Relaxed surfaces of HfNi2Si3 (I4/mmm)

Miller indices refer to the conventional cell with roughly a = 3.8 Å, c = 27.0 Å. A slab's termination, or an adsorbate's site, needn't be the most stable one. Unless it was free, the lattice is the bulk crystal's, which may come from another functional.

A (001) slab (2 Hf, 4 Ni and 6 Si atoms), relaxed in r2SCAN:
12
Lattice="3.5969 0 0 0 3.5969 0 0 0 26.7465" pbc="T T F"
Si 0 0 7.499
Ni 1.798 0 8.823
Ni 0 1.798 8.823
Si 1.798 1.798 10.242
Hf 0 0 11.258
Si 1.798 0 13.373
Si 0 1.798 13.373
Hf 1.798 1.798 15.489
Si 0 0 16.505
Ni 1.798 0 17.923
Ni 0 1.798 17.923
Si 1.798 1.798 19.247
